Relaxed structures from a DFT study of an adlayer of CHC on Hf/N-terminated HfN(100)

They can include metastable forms and reference structures, such as a clean host or a free molecule. Learned potentials proposed many of the starting structures, and made any amorphous part.

A slab (C2HHf40N40), relaxed in rev-vdW-DF2 with the first 40 atoms held:
83
Lattice="10.1277 0 0 0 10.1277 0 0 0 25" pbc="T T F"
N 0.01 0 6
Hf 5.074 0 6
N 3.048 1.013 6
Hf 8.112 1.013 6
Hf 1.023 2.026 6
N 6.087 2.026 6
Hf 4.061 3.038 6
N 9.125 3.038 6
N 2.035 4.051 6
Hf 7.099 4.051 6
Hf 0.01 5.064 6
N 5.074 5.064 6
Hf 3.048 6.077 6
N 8.112 6.077 6
N 1.023 7.089 6
Hf 6.087 7.089 6
N 4.061 8.102 6
Hf 9.125 8.102 6
Hf 2.035 9.115 6
N 7.099 9.115 6
Hf 0.01 0 8.265
N 5.074 0 8.265
Hf 3.048 1.013 8.265
N 8.112 1.013 8.265
N 1.023 2.026 8.265
Hf 6.087 2.026 8.265
N 4.061 3.038 8.265
Hf 9.125 3.038 8.265
Hf 2.035 4.051 8.265
N 7.099 4.051 8.265
N 0.01 5.064 8.265
Hf 5.074 5.064 8.265
N 3.048 6.077 8.265
Hf 8.112 6.077 8.265
Hf 1.023 7.089 8.265
N 6.087 7.089 8.265
Hf 4.061 8.102 8.265
N 9.125 8.102 8.265
N 2.035 9.115 8.265
Hf 7.099 9.115 8.265
Hf 5.075 0.015 10.531
Hf 8.11 0.999 10.529
Hf 1.038 2.053 10.534
Hf 4.031 3.058 10.532
Hf 7.101 4.045 10.516
Hf 0.052 5.076 10.525
Hf 3.006 6.063 10.525
Hf 6.085 7.098 10.517
Hf 9.148 8.087 10.532
Hf 2.022 9.096 10.534
N 7.106 9.102 10.547
N 0.013 0.006 10.569
N 3.044 1.012 10.57
N 6.078 2.04 10.551
N 9.127 3.039 10.564
N 2.037 4.043 10.583
N 5.071 5.071 10.564
N 8.116 6.071 10.567
N 1.022 7.096 10.583
N 4.057 8.101 10.567
Hf 3.05 1.037 12.718
Hf 6.094 2.017 12.699
Hf 9.119 3.028 12.709
N 10.046 5.028 12.714
Hf 5.076 5.061 12.708
N 3.142 6.106 12.713
Hf 8.11 6.082 12.71
Hf 4.067 8.115 12.711
Hf 7.091 9.126 12.699
Hf 0.004 10.111 12.717
N 1.015 2.023 12.832
N 4.063 3.051 12.831
N 7.097 4.051 12.841
N 6.088 7.092 12.843
N 9.121 8.098 12.841
N 2.039 9.127 12.842
N 5.065 0.011 12.86
N 8.118 1.006 12.857
Hf 1.047 7.022 12.938
Hf 2.003 4.143 13.005
C 1.455 5.795 14.756
C 1.828 4.67 15.264
H 1.983 4.214 16.24

A slab (C2HHf40N40), relaxed in rev-vdW-DF2 with the first 40 atoms held:
83
Lattice="10.1277 0 0 0 10.1277 0 0 0 25" pbc="T T F"
N 0.01 0 6
Hf 5.074 0 6
N 3.048 1.013 6
Hf 8.112 1.013 6
Hf 1.023 2.026 6
N 6.087 2.026 6
Hf 4.061 3.038 6
N 9.125 3.038 6
N 2.035 4.051 6
Hf 7.099 4.051 6
Hf 0.01 5.064 6
N 5.074 5.064 6
Hf 3.048 6.077 6
N 8.112 6.077 6
N 1.023 7.089 6
Hf 6.087 7.089 6
N 4.061 8.102 6
Hf 9.125 8.102 6
Hf 2.035 9.115 6
N 7.099 9.115 6
Hf 0.01 0 8.265
N 5.074 0 8.265
Hf 3.048 1.013 8.265
N 8.112 1.013 8.265
N 1.023 2.026 8.265
Hf 6.087 2.026 8.265
N 4.061 3.038 8.265
Hf 9.125 3.038 8.265
Hf 2.035 4.051 8.265
N 7.099 4.051 8.265
N 0.01 5.064 8.265
Hf 5.074 5.064 8.265
N 3.048 6.077 8.265
Hf 8.112 6.077 8.265
Hf 1.023 7.089 8.265
N 6.087 7.089 8.265
Hf 4.061 8.102 8.265
N 9.125 8.102 8.265
N 2.035 9.115 8.265
Hf 7.099 9.115 8.265
Hf 5.076 0.003 10.53
Hf 8.116 1.011 10.53
Hf 1.035 2.048 10.53
Hf 4.038 3.051 10.53
Hf 7.099 4.051 10.531
Hf 0.033 5.051 10.53
Hf 3.036 6.054 10.53
Hf 6.083 7.091 10.53
Hf 9.123 8.099 10.53
Hf 2.035 9.115 10.531
N 0.015 0.006 10.557
N 3.048 1.014 10.56
N 6.08 2.031 10.557
N 9.127 3.039 10.56
N 2.035 4.051 10.56
N 5.072 5.063 10.56
N 8.118 6.071 10.557
N 1.023 7.088 10.56
N 4.056 8.096 10.557
N 7.099 9.115 10.55
Hf 3.049 1.012 12.716
Hf 6.091 2.023 12.707
Hf 9.123 3.037 12.716
Hf 5.075 5.065 12.716
Hf 8.108 6.079 12.707
Hf 1.022 7.091 12.716
Hf 4.064 8.106 12.707
Hf 7.099 9.115 12.71
Hf 0.007 10.124 12.707
N 1.016 2.013 12.812
N 4.073 3.032 12.812
N 10.126 5.07 12.813
N 3.055 6.088 12.813
N 5.075 0.004 12.854
N 8.117 1.011 12.854
Hf 2.035 4.051 12.923
N 7.099 4.051 12.852
N 6.082 7.091 12.854
N 9.124 8.098 12.854
N 2.035 9.115 12.852
C 2.037 4.047 15.161
C 2.04 4.043 16.39
H 2.043 4.039 17.463

A slab (C6H3Hf40N40), relaxed in rev-vdW-DF2 with the first 40 atoms held:
89
Lattice="10.1277 0 0 0 10.1277 0 0 0 25" pbc="T T F"
N 0.01 0 6
Hf 5.074 0 6
N 3.048 1.013 6
Hf 8.112 1.013 6
Hf 1.023 2.026 6
N 6.087 2.026 6
Hf 4.061 3.038 6
N 9.125 3.038 6
N 2.035 4.051 6
Hf 7.099 4.051 6
Hf 0.01 5.064 6
N 5.074 5.064 6
Hf 3.048 6.077 6
N 8.112 6.077 6
N 1.023 7.089 6
Hf 6.087 7.089 6
N 4.061 8.102 6
Hf 9.125 8.102 6
Hf 2.035 9.115 6
N 7.099 9.115 6
Hf 0.01 0 8.265
N 5.074 0 8.265
Hf 3.048 1.013 8.265
N 8.112 1.013 8.265
N 1.023 2.026 8.265
Hf 6.087 2.026 8.265
N 4.061 3.038 8.265
Hf 9.125 3.038 8.265
Hf 2.035 4.051 8.265
N 7.099 4.051 8.265
N 0.01 5.064 8.265
Hf 5.074 5.064 8.265
N 3.048 6.077 8.265
Hf 8.112 6.077 8.265
Hf 1.023 7.089 8.265
N 6.087 7.089 8.265
Hf 4.061 8.102 8.265
N 9.125 8.102 8.265
N 2.035 9.115 8.265
Hf 7.099 9.115 8.265
Hf 8.102 0.997 10.531
Hf 1.032 2.042 10.529
Hf 4.049 3.059 10.539
Hf 7.084 4.078 10.532
Hf 0.015 5.079 10.516
Hf 3.051 6.071 10.506
Hf 6.083 7.099 10.509
Hf 9.119 8.088 10.516
Hf 2.05 9.089 10.53
Hf 5.087 10.109 10.537
N 3.054 1.008 10.578
N 6.08 2.032 10.58
N 9.118 3.047 10.574
N 2.032 4.056 10.588
N 5.073 5.065 10.596
N 8.109 6.075 10.587
N 1.026 7.092 10.588
N 4.062 8.101 10.593
N 7.102 9.11 10.592
N 0.017 10.119 10.574
N 3.041 6.074 12.633
N 6.096 7.082 12.64
Hf 3.047 1.012 12.721
Hf 6.085 2.031 12.722
Hf 9.117 3.045 12.707
N 10.049 5.055 12.696
N 9.217 8.112 12.693
Hf 0.018 10.121 12.707
N 1.014 2.025 12.848
N 5.075 0.002 12.858
N 8.118 1.013 12.852
N 4.055 3.039 12.856
Hf 2.012 4.082 12.889
N 7.091 4.061 12.855
Hf 5.049 5.113 12.894
Hf 8.095 6.138 12.892
Hf 1.042 7.026 12.894
Hf 4.082 8.062 12.897
N 2.046 9.11 12.857
Hf 7.122 9.082 12.893
C 1.542 5.306 14.765
C 4.486 6.794 14.759
C 7.604 7.862 14.763
C 4.814 5.711 15.298
C 1.178 6.382 15.301
C 8.001 6.797 15.299
H 5.006 5.02 16.104
H 8.24 6.124 16.108
H 0.976 7.07 16.108

A slab (C6H3Hf40N40), relaxed in rev-vdW-DF2 with the first 40 atoms held:
89
Lattice="10.1277 0 0 0 10.1277 0 0 0 25" pbc="T T F"
N 0.01 0 6
Hf 5.074 0 6
N 3.048 1.013 6
Hf 8.112 1.013 6
Hf 1.023 2.026 6
N 6.087 2.026 6
Hf 4.061 3.038 6
N 9.125 3.038 6
N 2.035 4.051 6
Hf 7.099 4.051 6
Hf 0.01 5.064 6
N 5.074 5.064 6
Hf 3.048 6.077 6
N 8.112 6.077 6
N 1.023 7.089 6
Hf 6.087 7.089 6
N 4.061 8.102 6
Hf 9.125 8.102 6
Hf 2.035 9.115 6
N 7.099 9.115 6
Hf 0.01 0 8.265
N 5.074 0 8.265
Hf 3.048 1.013 8.265
N 8.112 1.013 8.265
N 1.023 2.026 8.265
Hf 6.087 2.026 8.265
N 4.061 3.038 8.265
Hf 9.125 3.038 8.265
Hf 2.035 4.051 8.265
N 7.099 4.051 8.265
N 0.01 5.064 8.265
Hf 5.074 5.064 8.265
N 3.048 6.077 8.265
Hf 8.112 6.077 8.265
Hf 1.023 7.089 8.265
N 6.087 7.089 8.265
Hf 4.061 8.102 8.265
N 9.125 8.102 8.265
N 2.035 9.115 8.265
Hf 7.099 9.115 8.265
Hf 8.104 1.018 10.532
Hf 1.004 2.074 10.511
Hf 4.042 3.038 10.517
Hf 7.143 4.067 10.541
Hf 0.004 5.072 10.547
Hf 3.027 6.066 10.518
Hf 6.088 7.111 10.531
Hf 9.105 8.077 10.522
Hf 2.054 9.096 10.497
Hf 5.097 10.094 10.531
N 3.047 1.007 10.568
N 6.086 2.03 10.585
N 9.122 3.044 10.598
N 2.041 4.059 10.588
N 5.076 5.061 10.588
N 8.107 6.074 10.601
N 1.02 7.097 10.591
N 4.054 8.089 10.596
N 7.11 9.117 10.596
N 0.011 10.126 10.577
Hf 0.002 0.009 12.701
Hf 3.056 1.015 12.695
N 1.054 1.957 12.695
Hf 6.106 2.009 12.724
Hf 5.062 5.049 12.717
N 0.001 5.167 12.732
N 3.053 5.996 12.71
N 5.994 7.049 12.72
N 9.214 8.135 12.713
N 2.01 9.186 12.684
N 8.12 1.016 12.842
N 4.067 3.019 12.83
Hf 9.179 3.08 12.922
Hf 1.967 4.025 12.947
N 7.087 4.053 12.852
Hf 1.082 7.107 12.891
Hf 4.021 8.092 12.898
Hf 7.103 9.051 12.923
N 5.068 10.124 12.857
Hf 8.098 6.162 12.963
C 0.307 3.445 14.768
C 2.759 7.705 14.781
C 7.529 7.818 14.773
C 1.411 3.815 15.28
C 7.909 6.72 15.289
C 1.688 7.345 15.327
H 0.975 7.094 16.096
H 1.981 4.029 16.176
H 8.114 6.138 16.18

A slab (C6H3Hf40N40), relaxed in rev-vdW-DF2 with the first 40 atoms held:
89
Lattice="10.1277 0 0 0 10.1277 0 0 0 25" pbc="T T F"
N 0.01 0 6
Hf 5.074 0 6
N 3.048 1.013 6
Hf 8.112 1.013 6
Hf 1.023 2.026 6
N 6.087 2.026 6
Hf 4.061 3.038 6
N 9.125 3.038 6
N 2.035 4.051 6
Hf 7.099 4.051 6
Hf 0.01 5.064 6
N 5.074 5.064 6
Hf 3.048 6.077 6
N 8.112 6.077 6
N 1.023 7.089 6
Hf 6.087 7.089 6
N 4.061 8.102 6
Hf 9.125 8.102 6
Hf 2.035 9.115 6
N 7.099 9.115 6
Hf 0.01 0 8.265
N 5.074 0 8.265
Hf 3.048 1.013 8.265
N 8.112 1.013 8.265
N 1.023 2.026 8.265
Hf 6.087 2.026 8.265
N 4.061 3.038 8.265
Hf 9.125 3.038 8.265
Hf 2.035 4.051 8.265
N 7.099 4.051 8.265
N 0.01 5.064 8.265
Hf 5.074 5.064 8.265
N 3.048 6.077 8.265
Hf 8.112 6.077 8.265
Hf 1.023 7.089 8.265
N 6.087 7.089 8.265
Hf 4.061 8.102 8.265
N 9.125 8.102 8.265
N 2.035 9.115 8.265
Hf 7.099 9.115 8.265
Hf 8.082 1.014 10.549
Hf 0.985 2.028 10.52
Hf 4.082 3.042 10.492
Hf 7.106 4.055 10.507
Hf 10.12 5.059 10.501
Hf 3.085 6.1 10.524
Hf 6.088 7.092 10.548
Hf 9.083 8.106 10.541
Hf 2.053 9.105 10.524
Hf 5.1 10.099 10.534
N 3.05 1.015 10.572
N 6.082 2.026 10.597
N 9.112 3.039 10.591
N 2.043 4.058 10.566
N 5.078 5.058 10.598
N 8.114 6.081 10.6
N 1.021 7.09 10.578
N 4.066 8.101 10.597
N 7.105 9.116 10.609
N 10.124 10.123 10.586
N 7.098 4.048 12.643
Hf 10.11 0.012 12.726
N 5.042 0.096 12.716
Hf 3.034 1.005 12.698
N 3.981 3.009 12.673
Hf 2.032 4.047 12.692
N 0.091 5.103 12.682
N 6.13 6.987 12.739
Hf 1.042 7.101 12.71
N 1.012 2.03 12.849
N 9.139 8.094 12.842
N 2.022 9.123 12.84
N 8.097 1.03 12.853
Hf 6.062 2.079 12.891
Hf 9.117 3.087 12.889
Hf 5.086 5.021 12.903
Hf 8.142 6.021 12.902
N 3.053 6.063 12.851
Hf 4.123 8.113 12.944
Hf 7.004 9.083 13.01
C 5.427 3.719 14.774
C 8.767 4.359 14.768
C 5.34 8.546 14.768
C 5.755 2.636 15.314
C 8.393 5.428 15.312
C 6.457 8.919 15.278
H 6.003 1.926 16.087
H 8.074 6.093 16.1
H 6.937 9.088 16.24

A slab (C6H3Hf40N40), relaxed in rev-vdW-DF2 with the first 40 atoms held:
89
Lattice="10.1277 0 0 0 10.1277 0 0 0 25" pbc="T T F"
N 0.01 0 6
Hf 5.074 0 6
N 3.048 1.013 6
Hf 8.112 1.013 6
Hf 1.023 2.026 6
N 6.087 2.026 6
Hf 4.061 3.038 6
N 9.125 3.038 6
N 2.035 4.051 6
Hf 7.099 4.051 6
Hf 0.01 5.064 6
N 5.074 5.064 6
Hf 3.048 6.077 6
N 8.112 6.077 6
N 1.023 7.089 6
Hf 6.087 7.089 6
N 4.061 8.102 6
Hf 9.125 8.102 6
Hf 2.035 9.115 6
N 7.099 9.115 6
Hf 0.01 0 8.265
N 5.074 0 8.265
Hf 3.048 1.013 8.265
N 8.112 1.013 8.265
N 1.023 2.026 8.265
Hf 6.087 2.026 8.265
N 4.061 3.038 8.265
Hf 9.125 3.038 8.265
Hf 2.035 4.051 8.265
N 7.099 4.051 8.265
N 0.01 5.064 8.265
Hf 5.074 5.064 8.265
N 3.048 6.077 8.265
Hf 8.112 6.077 8.265
Hf 1.023 7.089 8.265
N 6.087 7.089 8.265
Hf 4.061 8.102 8.265
N 9.125 8.102 8.265
N 2.035 9.115 8.265
Hf 7.099 9.115 8.265
Hf 8.069 1.007 10.534
Hf 1.012 2.031 10.502
Hf 4.101 3.037 10.504
Hf 7.096 4.069 10.53
Hf 10.126 5.113 10.526
Hf 3.065 6.089 10.521
Hf 6.083 7.09 10.547
Hf 9.117 8.088 10.53
Hf 2.047 9.077 10.504
Hf 5.095 10.11 10.542
N 0.004 -0.001 10.575
N 3.048 1.005 10.576
N 6.087 2.024 10.602
N 9.12 3.051 10.581
N 2.04 4.054 10.567
N 5.077 5.065 10.595
N 8.112 6.082 10.606
N 1.023 7.088 10.586
N 4.067 8.101 10.601
N 7.099 9.109 10.613
Hf 0.002 0.009 12.703
Hf 3.046 1.007 12.703
N 3.988 3.012 12.69
Hf 9.123 3.055 12.712
Hf 2.028 4.05 12.693
N 7.174 4.096 12.718
N 3.074 5.982 12.71
N 6.012 7.04 12.735
N 9.211 8.135 12.712
N 2.009 9.189 12.689
N 1.018 2.032 12.836
N 0.028 5.073 12.838
N 5.057 -0.001 12.868
N 8.112 1.026 12.86
Hf 6.071 2.057 12.908
Hf 5.102 4.999 12.909
Hf 8.109 6.157 12.947
Hf 1.096 7.119 12.934
Hf 4.007 8.063 12.928
Hf 7.101 9.078 12.932
C 5.632 3.299 14.78
C 2.733 7.676 14.77
C 7.544 7.84 14.781
C 5.271 4.381 15.313
C 7.902 6.742 15.301
C 1.621 7.334 15.278
H 5.054 5.075 16.112
H 8.081 6.126 16.173
H 1.004 7.165 16.152

A slab (C10H5Hf40N40), relaxed in rev-vdW-DF2 with the first 40 atoms held:
95
Lattice="10.1277 0 0 0 10.1277 0 0 0 25" pbc="T T F"
N 0.01 0 6
Hf 5.074 0 6
N 3.048 1.013 6
Hf 8.112 1.013 6
Hf 1.023 2.026 6
N 6.087 2.026 6
Hf 4.061 3.038 6
N 9.125 3.038 6
N 2.035 4.051 6
Hf 7.099 4.051 6
Hf 0.01 5.064 6
N 5.074 5.064 6
Hf 3.048 6.077 6
N 8.112 6.077 6
N 1.023 7.089 6
Hf 6.087 7.089 6
N 4.061 8.102 6
Hf 9.125 8.102 6
Hf 2.035 9.115 6
N 7.099 9.115 6
Hf 0.01 0 8.265
N 5.074 0 8.265
Hf 3.048 1.013 8.265
N 8.112 1.013 8.265
N 1.023 2.026 8.265
Hf 6.087 2.026 8.265
N 4.061 3.038 8.265
Hf 9.125 3.038 8.265
Hf 2.035 4.051 8.265
N 7.099 4.051 8.265
N 0.01 5.064 8.265
Hf 5.074 5.064 8.265
N 3.048 6.077 8.265
Hf 8.112 6.077 8.265
Hf 1.023 7.089 8.265
N 6.087 7.089 8.265
Hf 4.061 8.102 8.265
N 9.125 8.102 8.265
N 2.035 9.115 8.265
Hf 7.099 9.115 8.265
Hf 8.1 1.02 10.548
Hf 1.014 2.027 10.489
Hf 4.062 3.018 10.526
Hf 7.104 4.055 10.538
Hf 10.123 5.084 10.514
Hf 3.065 6.056 10.513
Hf 6.082 7.087 10.539
Hf 9.123 8.121 10.525
Hf 2.051 9.115 10.492
Hf 5.086 10.122 10.546
N 0.008 0.007 10.601
N 3.05 1.005 10.604
N 6.086 2.024 10.624
N 9.126 3.048 10.61
N 2.029 4.049 10.588
N 5.077 5.051 10.607
N 8.11 6.089 10.605
N 1.031 7.09 10.588
N 4.061 8.093 10.613
N 7.1 9.118 10.626
N 1.016 2.034 12.608
N 2.037 9.106 12.617
N 3.968 2.998 12.716
N 7.174 4.098 12.727
N 10.126 5.166 12.702
N 3.063 5.97 12.696
N 6.012 7.044 12.73
N 9.222 8.141 12.715
Hf 0.053 0.025 12.865
Hf 3.005 0.988 12.894
N 8.127 1.033 12.888
Hf 6.075 2.054 12.925
Hf 9.154 3.083 12.897
Hf 1.983 4.032 12.857
Hf 5.083 4.992 12.901
Hf 8.106 6.152 12.901
Hf 1.075 7.106 12.855
Hf 4.032 8.06 12.9
Hf 7.117 9.089 12.925
N 5.061 10.113 12.89
C 1.701 0.578 14.757
C 5.64 3.317 14.787
C 0.303 3.531 14.766
C 2.765 7.59 14.764
C 7.554 7.831 14.789
C 0.639 0.246 15.318
C 1.375 3.857 15.318
C 5.28 4.4 15.314
C 7.913 6.747 15.316
C 1.711 7.217 15.321
H 10.004 0.014 16.043
H 2.15 4.034 16.046
H 5.064 5.111 16.098
H 8.124 6.036 16.102
H 0.955 6.979 16.05

A slab (C10H5Hf40N40), relaxed in rev-vdW-DF2 with the first 40 atoms held:
95
Lattice="10.1277 0 0 0 10.1277 0 0 0 25" pbc="T T F"
N 0.01 0 6
Hf 5.074 0 6
N 3.048 1.013 6
Hf 8.112 1.013 6
Hf 1.023 2.026 6
N 6.087 2.026 6
Hf 4.061 3.038 6
N 9.125 3.038 6
N 2.035 4.051 6
Hf 7.099 4.051 6
Hf 0.01 5.064 6
N 5.074 5.064 6
Hf 3.048 6.077 6
N 8.112 6.077 6
N 1.023 7.089 6
Hf 6.087 7.089 6
N 4.061 8.102 6
Hf 9.125 8.102 6
Hf 2.035 9.115 6
N 7.099 9.115 6
Hf 0.01 0 8.265
N 5.074 0 8.265
Hf 3.048 1.013 8.265
N 8.112 1.013 8.265
N 1.023 2.026 8.265
Hf 6.087 2.026 8.265
N 4.061 3.038 8.265
Hf 9.125 3.038 8.265
Hf 2.035 4.051 8.265
N 7.099 4.051 8.265
N 0.01 5.064 8.265
Hf 5.074 5.064 8.265
N 3.048 6.077 8.265
Hf 8.112 6.077 8.265
Hf 1.023 7.089 8.265
N 6.087 7.089 8.265
Hf 4.061 8.102 8.265
N 9.125 8.102 8.265
N 2.035 9.115 8.265
Hf 7.099 9.115 8.265
Hf 8.105 1.014 10.538
Hf 1.014 2.01 10.549
Hf 4.04 3.037 10.526
Hf 7.078 4.035 10.514
Hf 0.01 5.049 10.491
Hf 3.051 6.085 10.488
Hf 6.107 7.103 10.513
Hf 9.139 8.105 10.527
Hf 5.075 10.121 10.537
N 0.014 0 10.626
N 3.045 1.013 10.628
N 6.073 2.021 10.612
N 9.116 3.039 10.611
N 2.027 4.048 10.602
N 5.072 5.07 10.589
N 8.113 6.069 10.591
N 1.03 7.091 10.598
N 4.069 8.101 10.607
Hf 2.038 9.127 10.55
N 7.112 9.118 10.604
N 0.002 5.064 12.616
N 3.057 6.081 12.607
N 8.073 1.095 12.726
N 4.021 3.128 12.716
N 6.993 4.036 12.695
N 6.187 7.1 12.703
N 9.174 8.007 12.72
N 5.114 10.05 12.73
Hf 3.067 1.021 12.923
N 1.003 2.043 12.882
Hf 6.014 2.017 12.901
Hf 9.087 3.071 12.898
Hf 2.011 4.093 12.889
Hf 5.055 5.117 12.86
Hf 8.131 6.027 12.858
Hf 1.051 7.045 12.862
Hf 4.102 8.072 12.894
N 2.054 9.095 12.88
Hf 7.167 9.117 12.908
Hf 10.089 10.104 12.935
C 4.328 1.461 14.789
C 8.614 4.338 14.765
C 1.604 5.389 14.754
C 4.551 6.798 14.763
C 8.426 9.549 14.777
C 5.407 1.817 15.323
C 8.239 5.39 15.323
C 4.88 5.726 15.314
C 1.269 6.449 15.317
C 9.504 9.929 15.315
H 5.061 4.957 16.048
H 7.992 6.148 16.049
H 1.031 7.211 16.041
H 6.126 2.024 16.102
H 10.125 0.062 16.161

A slab (C10H5Hf40N40), relaxed in rev-vdW-DF2 with the first 40 atoms held:
95
Lattice="10.1277 0 0 0 10.1277 0 0 0 25" pbc="T T F"
N 0.01 0 6
Hf 5.074 0 6
N 3.048 1.013 6
Hf 8.112 1.013 6
Hf 1.023 2.026 6
N 6.087 2.026 6
Hf 4.061 3.038 6
N 9.125 3.038 6
N 2.035 4.051 6
Hf 7.099 4.051 6
Hf 0.01 5.064 6
N 5.074 5.064 6
Hf 3.048 6.077 6
N 8.112 6.077 6
N 1.023 7.089 6
Hf 6.087 7.089 6
N 4.061 8.102 6
Hf 9.125 8.102 6
Hf 2.035 9.115 6
N 7.099 9.115 6
Hf 0.01 0 8.265
N 5.074 0 8.265
Hf 3.048 1.013 8.265
N 8.112 1.013 8.265
N 1.023 2.026 8.265
Hf 6.087 2.026 8.265
N 4.061 3.038 8.265
Hf 9.125 3.038 8.265
Hf 2.035 4.051 8.265
N 7.099 4.051 8.265
N 0.01 5.064 8.265
Hf 5.074 5.064 8.265
N 3.048 6.077 8.265
Hf 8.112 6.077 8.265
Hf 1.023 7.089 8.265
N 6.087 7.089 8.265
Hf 4.061 8.102 8.265
N 9.125 8.102 8.265
N 2.035 9.115 8.265
Hf 7.099 9.115 8.265
Hf 1.015 2.028 10.489
Hf 4.061 3.024 10.526
Hf 7.102 4.06 10.538
Hf 10.123 5.085 10.514
Hf 3.063 6.057 10.512
Hf 6.081 7.09 10.538
Hf 9.123 8.123 10.525
Hf 2.051 9.116 10.491
Hf 5.087 10.126 10.549
N 0.007 0.009 10.6
N 3.05 1.006 10.6
Hf 8.098 1.023 10.552
N 6.086 2.024 10.625
N 9.126 3.05 10.607
N 2.029 4.051 10.591
N 5.078 5.051 10.606
N 8.109 6.091 10.61
N 1.03 7.092 10.589
N 4.06 8.096 10.61
N 7.1 9.12 10.629
N 1.017 2.035 12.609
N 2.033 9.108 12.615
N 3.969 2.991 12.716
N 7.18 4.093 12.726
N 10.125 5.169 12.701
N 3.061 5.974 12.698
N 6.009 7.052 12.734
N 9.219 8.142 12.715
Hf 0.052 0.027 12.863
Hf 3.006 0.987 12.889
N 8.13 1.041 12.883
Hf 6.07 2.075 12.929
Hf 9.156 3.08 12.894
Hf 1.984 4.032 12.86
Hf 5.078 5.003 12.907
Hf 8.106 6.155 12.902
Hf 1.075 7.109 12.858
Hf 4.031 8.067 12.897
Hf 7.115 9.101 12.923
N 5.056 10.117 12.882
C 1.706 0.583 14.757
C 0.303 3.535 14.765
C 5.5 3.74 14.778
C 2.766 7.599 14.761
C 7.555 7.846 14.791
C 0.644 0.251 15.318
C 5.858 2.662 15.323
C 1.369 3.872 15.321
C 7.911 6.766 15.325
C 1.71 7.234 15.317
H 10.009 0.015 16.041
H 2.141 4.069 16.048
H 8.113 6.05 16.107
H 0.954 7.009 16.052
H 6.07 2.013 16.161

A slab (C10H5Hf40N40), relaxed in rev-vdW-DF2 with the first 40 atoms held:
95
Lattice="10.1277 0 0 0 10.1277 0 0 0 25" pbc="T T F"
N 0.01 0 6
Hf 5.074 0 6
N 3.048 1.013 6
Hf 8.112 1.013 6
Hf 1.023 2.026 6
N 6.087 2.026 6
Hf 4.061 3.038 6
N 9.125 3.038 6
N 2.035 4.051 6
Hf 7.099 4.051 6
Hf 0.01 5.064 6
N 5.074 5.064 6
Hf 3.048 6.077 6
N 8.112 6.077 6
N 1.023 7.089 6
Hf 6.087 7.089 6
N 4.061 8.102 6
Hf 9.125 8.102 6
Hf 2.035 9.115 6
N 7.099 9.115 6
Hf 0.01 0 8.265
N 5.074 0 8.265
Hf 3.048 1.013 8.265
N 8.112 1.013 8.265
N 1.023 2.026 8.265
Hf 6.087 2.026 8.265
N 4.061 3.038 8.265
Hf 9.125 3.038 8.265
Hf 2.035 4.051 8.265
N 7.099 4.051 8.265
N 0.01 5.064 8.265
Hf 5.074 5.064 8.265
N 3.048 6.077 8.265
Hf 8.112 6.077 8.265
Hf 1.023 7.089 8.265
N 6.087 7.089 8.265
Hf 4.061 8.102 8.265
N 9.125 8.102 8.265
N 2.035 9.115 8.265
Hf 7.099 9.115 8.265
Hf 5.07 0.002 10.528
Hf 8.105 0.997 10.537
Hf 0.998 2.019 10.522
Hf 4.048 3.049 10.493
Hf 7.107 4.047 10.489
Hf 0.035 5.075 10.523
Hf 3.052 6.091 10.536
Hf 6.087 7.085 10.528
Hf 9.115 8.106 10.539
Hf 2.039 9.117 10.537
N 3.038 1.019 10.607
N 6.085 2.026 10.598
N 9.123 3.042 10.601
N 2.036 4.051 10.608
N 5.074 5.063 10.599
N 8.12 6.07 10.601
N 1.029 7.099 10.616
N 4.068 8.105 10.61
N 7.093 9.113 10.612
N 0.002 10.118 10.613
N 4.052 3.033 12.618
N 7.107 4.048 12.608
N 5.04 0.097 12.72
N 0.929 1.994 12.701
N 0.098 5.1 12.706
N 6.124 6.996 12.721
N 9.049 8.049 12.725
N 2.112 9.153 12.723
N 8.09 1.02 12.883
Hf 3.018 1.06 12.877
Hf 6.068 2.07 12.86
Hf 9.111 3.056 12.886
Hf 2.049 4.038 12.893
Hf 5.092 5.026 12.885
Hf 8.14 6.027 12.874
N 3.069 6.081 12.886
Hf 1.027 7.149 12.909
Hf 4.116 8.125 12.915
Hf 7.034 9.088 12.919
Hf 10.116 10.082 12.91
C 2.407 2.74 14.764
C 5.527 3.744 14.752
C 8.731 4.343 14.76
C 5.378 8.547 14.783
C 0.443 8.832 14.78
C 2.69 1.664 15.329
C 5.878 2.689 15.314
C 8.387 5.404 15.322
C 0.818 7.762 15.324
C 6.475 8.889 15.306
H 6.133 1.935 16.041
H 2.9 0.906 16.066
H 8.096 6.133 16.061
H 1.06 7.078 16.124
H 7.143 9.095 16.132
